Relaxed surfaces of LaPtZn (Pnma)

Miller indices refer to the conventional cell with roughly a = 7.2 Å, b = 4.4 Å, c = 8.2 Å. A slab's termination, or an adsorbate's site, needn't be the most stable one. Unless it was free, the lattice is the bulk crystal's, which may come from another functional.

A (210) slab (12 La, 12 Pt and 12 Zn atoms), relaxed in PBE:
36
Lattice="8.3146 0 0 0 11.3216 0 0 0 22.7454" pbc="T T F"
Pt 1.022 0.412 8.141
La 2.541 3.063 8.102
Pt 3.135 6.073 8.141
La 1.616 8.724 8.102
Zn 0.532 5.596 8.548
Zn 3.625 11.256 8.548
Zn 7.666 2.402 8.693
Zn 4.806 8.063 8.693
La 5.811 5.042 9.167
La 6.661 10.703 9.167
Pt 5.082 2.017 9.329
Pt 7.39 7.678 9.329
Pt 0.912 3.72 10.532
Pt 3.246 9.38 10.532
La 1.636 0.691 10.913
La 2.521 6.352 10.913
Zn 3.595 3.217 11.169
Zn 0.562 8.878 11.169
Zn 4.719 0.122 11.576
Zn 7.753 5.783 11.576
La 6.678 2.648 11.833
La 5.794 8.309 11.833
Pt 5.069 5.281 12.213
Pt 7.403 10.941 12.213
Pt 3.233 1.322 13.416
Pt 0.924 6.983 13.416
La 1.654 3.958 13.579
La 2.503 9.619 13.579
Zn 0.648 0.937 14.052
Zn 3.509 6.598 14.052
Zn 4.689 3.405 14.197
Zn 7.783 9.065 14.197
La 5.774 0.276 14.643
Pt 7.292 2.927 14.605
La 6.698 5.937 14.643
Pt 5.18 8.588 14.605

A (210) slab with H added as an adsorbate (1 H, 12 La, 12 Pt and 12 Zn atoms), relaxed in PBE with the first 20 atoms held:
37
Lattice="8.3146 0 0 0 11.3216 0 0 0 22.7454" pbc="T T F"
Pt 1.022 0.412 6.891
La 2.541 3.063 6.852
Pt 3.135 6.073 6.891
La 1.616 8.724 6.852
Zn 0.532 5.596 7.298
Zn 3.625 11.256 7.298
Zn 7.666 2.402 7.443
Zn 4.806 8.063 7.443
La 5.811 5.042 7.917
La 6.661 10.703 7.917
Pt 5.082 2.017 8.079
Pt 7.39 7.678 8.079
Pt 0.912 3.72 9.282
Pt 3.246 9.38 9.282
La 1.636 0.691 9.663
La 2.521 6.352 9.663
Zn 3.595 3.217 9.919
Zn 0.562 8.878 9.919
Zn 4.719 0.122 10.326
Zn 7.753 5.783 10.326
La 6.689 2.634 10.58
La 5.782 8.299 10.592
Pt 5.087 5.268 10.934
Pt 7.408 10.942 10.974
Pt 3.236 1.383 12.136
Pt 0.947 6.997 12.155
La 1.657 3.988 12.334
La 2.484 9.649 12.413
Zn 0.63 0.991 12.771
Zn 3.555 6.621 12.776
Zn 4.696 3.462 12.949
Zn 7.741 9.049 12.917
La 5.73 0.342 13.419
Pt 7.284 2.964 13.363
La 6.707 6.002 13.398
Pt 5.178 8.629 13.427
H 4.178 9.853 14.261

A (210) slab with H added as an adsorbate (1 H, 12 La, 12 Pt and 12 Zn atoms), relaxed in PBE with the first 20 atoms held:
37
Lattice="8.3146 0 0 0 11.3216 0 0 0 22.7454" pbc="T T F"
Pt 1.022 0.412 6.891
La 2.541 3.063 6.852
Pt 3.135 6.073 6.891
La 1.616 8.724 6.852
Zn 0.532 5.596 7.298
Zn 3.625 11.256 7.298
Zn 7.666 2.402 7.443
Zn 4.806 8.063 7.443
La 5.811 5.042 7.917
La 6.661 10.703 7.917
Pt 5.082 2.017 8.079
Pt 7.39 7.678 8.079
Pt 0.912 3.72 9.282
Pt 3.246 9.38 9.282
La 1.636 0.691 9.663
La 2.521 6.352 9.663
Zn 3.595 3.217 9.919
Zn 0.562 8.878 9.919
Zn 4.719 0.122 10.326
Zn 7.753 5.783 10.326
La 6.687 2.648 10.582
La 5.815 8.312 10.616
Pt 7.362 10.931 10.847
Pt 5.061 5.273 10.987
Pt 3.271 1.32 12.176
Pt 0.907 6.981 12.157
La 1.66 3.928 12.328
La 2.466 9.64 12.429
Zn 3.49 6.626 12.793
Zn 0.704 0.92 12.863
Zn 4.721 3.373 12.974
Zn 7.79 9.017 13.041
Pt 7.32 2.908 13.336
La 5.865 0.242 13.368
La 6.69 5.939 13.399
Pt 5.18 8.587 13.367
H 0.39 10.526 13.697
